Relaxed structures: In0.3125Al0.4375Ga0.25N/AlN on Al0.1875Ga0.8125N(0001)

Each layer is strained to the substrate's lattice, and an alloy is one quasirandom cell.

Bulk In0.3125Al0.4375Ga0.25N, strained in its (0001) plane (7 Al, 4 Ga, 5 In and 16 N atoms), relaxed in r2SCAN+rVV10:
32
Lattice="6.334 0 0 -3.167 5.4854 0 0 0 10.7179" pbc="T T T"
N 1.672 0.83 0.541
N -0.007 3.79 0.589
N 3.165 3.686 0.683
N 4.654 0.839 0.841
Al -1.582 4.589 1.263
Al 1.573 4.557 1.331
In 0.046 1.843 1.396
Ga 3.129 1.821 1.386
N 1.648 4.638 3.227
N -1.661 4.682 3.155
N 3.142 1.781 3.381
N 0.01 1.704 3.481
Ga 3.183 3.685 3.905
Al 1.567 0.877 4.009
Al 4.756 0.891 3.963
In -0.037 3.699 4.071
N 4.844 0.945 5.849
N 3.291 3.724 5.835
N 1.508 0.825 5.916
N -0.092 3.611 6.169
Ga 0.014 1.789 6.686
In 3.167 1.837 6.688
Ga -1.61 4.573 6.761
In 1.64 4.567 6.774
N 0.123 1.889 8.685
N 3.04 1.923 8.808
N -1.608 4.569 8.775
N 1.599 4.433 8.873
Al 1.585 0.915 9.38
Al -0.006 3.657 9.389
In 4.752 0.94 9.479
Al 3.166 3.657 9.48

A superlattice of the two layers (35 Al, 6 Ga, 7 In and 48 N atoms), relaxed in r2SCAN:
96
Lattice="6.334 0 0 -3.167 5.4854 0 0 0 30.8008" pbc="T T T"
N 1.69 0.845 0.629
N 4.659 0.843 0.643
N 3.172 3.701 0.724
N 0.01 3.813 0.686
Al -1.575 4.604 1.299
Al 1.59 4.601 1.317
In 0.011 1.832 1.358
Ga 3.171 1.825 1.362
N -1.652 4.698 3.188
N 1.67 4.69 3.224
N 3.172 1.797 3.381
N 0.018 1.722 3.467
Ga 3.191 3.705 3.893
Al 1.58 0.902 3.988
Al 4.774 0.922 3.977
In -0.009 3.717 4.04
N 3.288 3.74 5.84
N 1.512 0.847 5.914
N 4.852 0.964 5.87
N -0.087 3.628 6.159
Ga 0.022 1.812 6.677
In 3.168 1.855 6.68
Ga -1.606 4.59 6.741
In 1.638 4.58 6.769
N 0.128 1.901 8.697
N 3.037 1.929 8.816
N -1.608 4.576 8.781
N 1.595 4.439 8.883
Al 1.584 0.919 9.378
Al -0.009 3.665 9.387
In 4.753 0.949 9.46
Al 3.166 3.663 9.469
N 1.663 0.826 11.274
N -0.016 3.786 11.328
N 3.161 3.685 11.402
N 4.645 0.837 11.552
Al -1.596 4.585 11.984
Al 1.573 4.557 12.03
In 0.031 1.832 12.113
Ga 3.125 1.824 12.086
N 1.655 4.637 13.933
N -1.691 4.673 13.898
N 3.136 1.778 14.094
N -0.011 1.683 14.223
Al 1.571 0.881 14.718
Al 4.727 0.875 14.685
In -0.031 3.696 14.729
Ga 3.155 3.666 14.651
N 1.585 0.87 16.632
N 4.729 0.873 16.615
N 3.162 3.644 16.65
N -0.011 3.639 16.846
Al -0.012 1.776 17.239
Al 3.16 1.8 17.217
Al -1.606 4.556 17.289
Al 1.589 4.559 17.277
N -0.007 1.791 19.138
N 3.162 1.811 19.124
N -1.603 4.559 19.168
N 1.592 4.559 19.161
Al 1.578 0.899 19.726
Al 4.745 0.898 19.727
Al -0.005 3.634 19.698
Al 3.161 3.635 19.734
N 1.583 0.905 21.615
N 4.745 0.905 21.616
N -0.002 3.642 21.6
N 3.164 3.64 21.621
Al -0.002 1.819 22.186
Al 3.164 1.815 22.197
Al -1.582 4.559 22.182
Al 1.577 4.558 22.184
N 0 1.823 24.078
N 3.167 1.821 24.086
N -1.581 4.567 24.075
N 1.581 4.567 24.076
Al 3.167 3.654 24.646
Al 1.582 0.909 24.658
Al 4.753 0.909 24.658
Al 0 3.652 24.655
N 0.003 3.658 26.546
N 3.169 3.661 26.533
N 1.583 0.917 26.551
N 4.756 0.917 26.55
Al 0.002 1.834 27.134
Al 3.171 1.838 27.112
Al -1.584 4.569 27.117
Al 1.59 4.57 27.117
N 0.004 1.843 29.038
N 3.173 1.85 28.997
N -1.585 4.573 29.004
N 1.595 4.574 29.004
Al 1.609 0.917 29.565
Al 4.736 0.916 29.573
Al 0.006 3.69 29.595
Al 3.171 3.664 29.605

A superlattice of the two layers (33 Al, 7 Ga, 8 In and 48 N atoms), relaxed in r2SCAN:
96
Lattice="6.334 0 0 -3.167 5.4854 0 0 0 30.8008" pbc="T T T"
N 0.017 1.711 0.636
N -1.653 4.685 0.602
N 1.67 4.675 0.642
N 3.17 1.794 0.716
Al 1.565 0.914 1.298
Al 4.787 0.934 1.284
Ga 3.193 3.691 1.271
In -0.01 3.667 1.366
N 1.501 0.87 3.221
N 4.874 0.997 3.171
N 3.294 3.74 3.194
N -0.08 3.637 3.478
Ga 0.03 1.83 4.013
In 3.172 1.85 3.991
Ga -1.598 4.607 4.05
In 1.642 4.608 4.063
N 0.135 1.91 6.011
N 3.046 1.936 6.118
N -1.598 4.589 6.077
N 1.606 4.45 6.173
Al 1.595 0.927 6.674
Al 0.001 3.68 6.678
In 4.759 0.954 6.762
Al 3.175 3.674 6.758
N 1.678 0.832 8.556
N -0.004 3.803 8.602
N 3.171 3.695 8.688
N 4.658 0.846 8.851
Al -1.579 4.594 9.26
Al 1.579 4.562 9.317
Ga 3.132 1.83 9.369
In 0.051 1.852 9.373
N 1.651 4.629 11.218
N -1.661 4.674 11.161
N 3.139 1.777 11.37
N 0.013 1.698 11.464
Al 4.754 0.887 11.913
Ga 3.181 3.675 11.882
Al 1.567 0.876 11.982
In -0.031 3.687 12.045
N 4.834 0.934 13.796
N 3.282 3.701 13.827
N 1.503 0.819 13.898
N -0.086 3.587 14.159
Ga -0.01 1.759 14.646
In 3.173 1.809 14.661
Ga -1.61 4.561 14.707
In 1.635 4.573 14.728
N -0.018 1.783 16.672
N -1.615 4.553 16.699
N 3.156 1.808 16.816
N 1.579 4.553 16.859
Al 1.557 0.888 17.305
Al 4.749 0.901 17.344
Al -0.028 3.619 17.278
Al 3.165 3.637 17.351
N 1.564 0.893 19.195
N 4.746 0.905 19.221
N -0.023 3.63 19.178
N 3.166 3.64 19.225
Al -0.01 1.814 19.781
Al 3.154 1.81 19.772
Al -1.591 4.554 19.778
Al 1.568 4.551 19.756
N 1.571 4.558 21.645
N -0.005 1.819 21.661
N 3.156 1.815 21.656
N -1.588 4.561 21.658
Al 1.576 0.903 22.229
Al 4.742 0.901 22.219
Al -0.006 3.648 22.228
Al 3.157 3.647 22.217
N 1.578 0.908 24.11
N 4.748 0.908 24.102
N -0.004 3.653 24.109
N 3.162 3.654 24.101
Al -0.005 1.825 24.674
Al 3.165 1.825 24.666
Al -1.588 4.565 24.677
Al 1.58 4.567 24.675
N 3.169 1.831 26.543
N -0.002 1.831 26.556
N -1.583 4.57 26.562
N 1.583 4.572 26.56
Al 1.588 0.922 27.112
Al 4.747 0.92 27.12
Al 0.002 3.657 27.133
Al 3.166 3.652 27.125
N 1.596 0.931 28.986
N 4.747 0.928 29
N 0.007 3.662 29.025
N 3.169 3.653 29.007
Al -1.589 4.594 29.548
Al 0.009 1.819 29.567
Al 3.168 1.829 29.598
Al 1.599 4.59 29.571
